Relaxed structures: P63/mmc WSe2(0001) on P42/mnm MgH2(100)

8 cells of WSe2(0001) on 6 of MgH2(100), with [1-100] along [001]; the film is strained by +4.6% and +1.6% in the plane and −1.1% along its normal. The learned potential PET-MAD placed the film on the substrate, for up to three pairs of terminations. DFT then relaxed up to 6 Å on each side of the interface, with the rest of the substrate held and the rest of the film rigid, and the same atoms of each slab alone.

The interface (108 H, 54 Mg, 64 Se and 32 W atoms), relaxed in r2SCAN+rVV10:
258
Lattice="5.9754 0 0 0 13.4026 0 0 0 60.48" pbc="T T F"
H 1.49 0.658 7.812
H 4.478 0.658 7.812
H 1.49 5.125 7.812
H 4.478 5.125 7.812
H 1.49 9.593 7.812
H 4.478 9.593 7.812
Mg 2.985 0.104 8.779
Mg 5.973 0.104 8.779
Mg 2.985 4.572 8.779
Mg 5.973 4.572 8.779
Mg 2.985 9.039 8.779
Mg 5.973 9.039 8.779
H 1.492 3.487 9.612
H 4.479 3.487 9.612
H 1.492 7.955 9.612
H 4.479 7.955 9.612
H 1.492 12.423 9.612
H 4.479 12.423 9.612
H 0 1.291 10.24
H 2.988 1.291 10.24
H 0 5.758 10.24
H 2.988 5.758 10.24
H 0 10.226 10.24
H 2.988 10.226 10.24
Mg 1.496 2.234 11.051
Mg 4.483 2.234 11.051
Mg 1.496 6.702 11.051
Mg 4.483 6.702 11.051
Mg 1.496 11.169 11.051
Mg 4.483 11.169 11.051
H 0.002 3.107 11.921
H 2.989 3.107 11.921
H 0.002 7.575 11.921
H 2.989 7.575 11.921
H 0.002 12.042 11.921
H 2.989 12.042 11.921
H 1.495 0.877 12.421
H 4.482 0.877 12.421
H 1.495 5.345 12.421
H 4.482 5.345 12.421
H 1.495 9.812 12.421
H 4.482 9.812 12.421
Mg 0 0 13.272
Mg 2.988 0 13.272
Mg 0 4.468 13.272
Mg 2.988 4.468 13.272
Mg 0 8.935 13.272
Mg 2.988 8.935 13.272
H 1.494 3.595 14.144
H 4.481 3.595 14.144
H 1.494 8.063 14.144
H 4.481 8.063 14.144
H 1.494 12.531 14.144
H 4.481 12.531 14.144
H 0 1.362 14.633
H 2.988 1.362 14.633
H 0 5.829 14.633
H 2.988 5.829 14.633
H 0 10.297 14.633
H 2.988 10.297 14.633
Mg 1.494 2.234 15.506
Mg 4.481 2.234 15.506
Mg 1.494 6.701 15.506
Mg 4.481 6.701 15.506
Mg 1.494 11.169 15.506
Mg 4.481 11.169 15.506
H 0 3.106 16.378
H 2.988 3.106 16.378
H 0 7.573 16.378
H 2.988 7.573 16.378
H 0 12.041 16.378
H 2.988 12.041 16.378
H 1.494 0.872 16.867
H 4.481 0.872 16.867
H 1.494 5.34 16.867
H 4.481 5.34 16.867
H 1.494 9.807 16.867
H 4.481 9.807 16.867
Mg 0 0 17.739
Mg 2.988 0 17.739
Mg 0 4.468 17.739
Mg 2.988 4.468 17.739
Mg 0 8.935 17.739
Mg 2.988 8.935 17.739
H 1.494 3.595 18.611
H 4.481 3.595 18.611
H 1.494 8.063 18.611
H 4.481 8.063 18.611
H 1.494 12.531 18.611
H 4.481 12.531 18.611
H 0 1.362 19.101
H 2.988 1.362 19.101
H 0 5.829 19.101
H 2.988 5.829 19.101
H 0 10.297 19.101
H 2.988 10.297 19.101
Mg 1.494 2.234 19.973
Mg 4.481 2.234 19.973
Mg 1.494 6.701 19.973
Mg 4.481 6.701 19.973
Mg 1.494 11.169 19.973
Mg 4.481 11.169 19.973
H 0 3.106 20.845
H 2.988 3.106 20.845
H 0 7.573 20.845
H 2.988 7.573 20.845
H 0 12.041 20.845
H 2.988 12.041 20.845
H 1.494 0.872 21.335
H 4.481 0.872 21.335
H 1.494 5.34 21.335
H 4.481 5.34 21.335
H 1.494 9.807 21.335
H 4.481 9.807 21.335
Mg 0 4.46 22.201
Mg 2.988 4.461 22.202
Mg 0 8.928 22.202
Mg 2.988 8.928 22.201
Mg 0 13.395 22.202
Mg 2.988 13.394 22.202
H 1.494 3.57 23.043
H 4.481 3.571 23.043
H 1.494 8.038 23.042
H 4.481 8.038 23.042
H 1.493 12.505 23.043
H 4.482 12.504 23.043
H 0 1.333 23.586
H 2.989 1.33 23.589
H 0.002 5.799 23.586
H 2.988 5.8 23.587
H 0.001 10.266 23.59
H 2.988 10.268 23.586
Mg 1.496 2.235 24.425
Mg 4.482 2.235 24.425
Mg 1.494 6.704 24.425
Mg 4.484 6.703 24.424
Mg 1.495 11.17 24.426
Mg 4.482 11.17 24.427
H 0.002 3.193 25.19
H 2.99 3.198 25.201
H 0.002 7.668 25.195
H 2.989 7.658 25.198
H 0.002 12.129 25.203
H 2.989 12.133 25.191
H 1.49 1.024 25.905
H 4.49 1.028 25.913
H 1.494 5.493 25.907
H 4.486 5.491 25.902
H 1.505 9.964 25.915
H 4.475 9.96 25.911
Mg 0.007 4.367 26.64
Mg 2.994 13.318 26.64
Mg 2.994 4.382 26.666
Mg 2.994 8.823 26.661
Mg 0.006 8.855 26.653
Mg 0.006 13.301 26.672
H 1.506 3.678 27.526
H 4.487 3.69 27.533
H 1.486 8.149 27.533
H 4.505 8.146 27.532
H 1.514 12.623 27.535
H 4.477 12.609 27.526
Se 0 0.163 30.003
Se 2.987 1.816 29.976
Se 0.003 3.494 30.015
Se 2.987 5.182 29.988
Se 5.974 6.838 29.986
Se 2.991 8.535 30.016
Se -0.001 10.198 29.978
Se 2.987 11.861 30.001
W 1.988 0.145 31.621
W 4.963 1.827 31.631
W 1.986 3.495 31.618
W 4.971 5.173 31.629
W 1.977 6.852 31.624
W 4.976 8.521 31.621
W 1.978 10.202 31.635
W 4.968 11.874 31.618
Se 0.002 0.146 33.249
Se 2.985 5.174 33.247
Se 5.97 10.2 33.25
Se 2.984 1.821 33.252
Se 0.005 3.498 33.258
Se 0.001 6.848 33.255
Se 2.992 8.523 33.255
Se 2.992 11.876 33.257
Se 4.037 0.148 36.519
Se 1.049 1.823 36.519
Se 4.037 3.499 36.519
Se 1.049 5.174 36.519
Se 4.037 6.849 36.519
Se 1.049 8.525 36.519
Se 4.037 10.2 36.519
Se 1.049 11.875 36.519
W 2.053 0.149 38.152
W 5.04 1.824 38.152
W 2.053 3.499 38.152
W 5.04 5.175 38.152
W 2.053 6.85 38.152
W 5.04 8.525 38.152
W 2.053 10.201 38.152
W 5.04 11.876 38.152
Se 4.036 0.149 39.785
Se 1.048 1.824 39.785
Se 4.036 3.499 39.785
Se 1.048 5.175 39.785
Se 4.036 6.85 39.785
Se 1.048 8.525 39.785
Se 4.036 10.201 39.785
Se 1.048 11.876 39.785
Se 2.06 0.143 42.98
Se 5.048 1.818 42.98
Se 2.06 3.494 42.98
Se 5.048 5.169 42.98
Se 2.06 6.844 42.98
Se 5.048 8.52 42.98
Se 2.06 10.195 42.98
Se 5.048 11.87 42.98
W 4.044 0.142 44.612
W 1.056 1.817 44.612
W 4.044 3.493 44.612
W 1.056 5.168 44.612
W 4.044 6.843 44.612
W 1.056 8.519 44.612
W 4.044 10.194 44.612
W 1.056 11.87 44.612
Se 2.06 0.142 46.246
Se 5.047 1.817 46.246
Se 2.06 3.492 46.246
Se 5.047 5.168 46.246
Se 2.06 6.843 46.246
Se 5.047 8.518 46.246
Se 2.06 10.194 46.246
Se 5.047 11.869 46.246
Se 4.011 0.143 49.583
Se 1.024 1.818 49.583
Se 4.011 3.493 49.583
Se 1.024 5.169 49.583
Se 4.011 6.844 49.583
Se 1.024 8.519 49.583
Se 4.011 10.195 49.583
Se 1.024 11.87 49.583
W 2.027 0.142 51.211
W 5.014 1.818 51.211
W 2.027 3.493 51.211
W 5.014 5.168 51.211
W 2.027 6.844 51.211
W 5.014 8.519 51.211
W 2.027 10.194 51.211
W 5.014 11.87 51.211
Se 4.012 0.142 52.842
Se 1.024 1.818 52.842
Se 4.012 3.493 52.842
Se 1.024 5.168 52.842
Se 4.012 6.844 52.842
Se 1.024 8.519 52.842
Se 4.012 10.194 52.842
Se 1.024 11.87 52.842

The strained slab of P63/mmc WSe2(0001) alone (64 Se and 32 W atoms), relaxed in r2SCAN+rVV10:
96
Lattice="5.9754 0 0 0 13.4026 0 0 0 35.84" pbc="T T F"
Se 5.964 0.152 6.508
Se 2.976 1.827 6.508
Se 5.964 3.503 6.508
Se 2.976 5.178 6.508
Se 5.964 6.853 6.508
Se 2.976 8.528 6.508
Se 5.964 10.203 6.508
Se 2.976 11.879 6.508
W 1.971 0.152 8.138
W 4.959 1.827 8.138
W 1.971 3.502 8.138
W 4.958 5.178 8.138
W 1.971 6.853 8.138
W 4.958 8.528 8.138
W 1.971 10.203 8.138
W 4.958 11.879 8.138
Se 5.964 0.151 9.766
Se 2.976 1.827 9.766
Se 5.964 3.502 9.766
Se 2.976 5.178 9.767
Se 5.964 6.853 9.767
Se 2.976 8.528 9.767
Se 5.964 10.203 9.766
Se 2.976 11.879 9.766
Se 4 0.151 12.983
Se 1.013 1.826 12.983
Se 4 3.502 12.983
Se 1.013 5.177 12.983
Se 4 6.852 12.983
Se 1.013 8.528 12.983
Se 4 10.203 12.983
Se 1.013 11.878 12.983
W 2.016 0.152 14.616
W 5.004 1.827 14.616
W 2.016 3.502 14.616
W 5.004 5.178 14.616
W 2.016 6.853 14.616
W 5.004 8.528 14.616
W 2.016 10.204 14.616
W 5.004 11.879 14.616
Se 4 0.152 16.25
Se 1.012 1.827 16.25
Se 4 3.502 16.25
Se 1.012 5.178 16.25
Se 4 6.853 16.25
Se 1.012 8.528 16.25
Se 4 10.204 16.25
Se 1.012 11.879 16.25
Se 2.024 0.146 19.444
Se 5.011 1.821 19.444
Se 2.024 3.497 19.444
Se 5.011 5.172 19.444
Se 2.024 6.847 19.444
Se 5.011 8.523 19.444
Se 2.024 10.198 19.444
Se 5.011 11.873 19.444
W 4.008 0.145 21.077
W 1.02 1.821 21.077
W 4.008 3.496 21.077
W 1.02 5.171 21.077
W 4.008 6.846 21.077
W 1.02 8.522 21.077
W 4.008 10.197 21.077
W 1.02 11.873 21.077
Se 2.023 0.145 22.71
Se 5.011 1.82 22.71
Se 2.023 3.495 22.71
Se 5.011 5.171 22.71
Se 2.023 6.846 22.71
Se 5.011 8.521 22.71
Se 2.023 10.197 22.71
Se 5.011 11.872 22.71
Se 3.975 0.146 26.047
Se 0.987 1.821 26.047
Se 3.975 3.496 26.047
Se 0.987 5.172 26.047
Se 3.975 6.847 26.047
Se 0.987 8.522 26.047
Se 3.975 10.198 26.047
Se 0.987 11.873 26.047
W 1.991 0.145 27.676
W 4.978 1.821 27.676
W 1.991 3.496 27.676
W 4.978 5.171 27.676
W 1.991 6.847 27.676
W 4.978 8.522 27.676
W 1.991 10.197 27.676
W 4.978 11.873 27.676
Se 3.975 0.145 29.306
Se 0.988 1.821 29.306
Se 3.975 3.496 29.306
Se 0.988 5.171 29.306
Se 3.975 6.847 29.306
Se 0.988 8.522 29.306
Se 3.975 10.197 29.306
Se 0.988 11.873 29.306
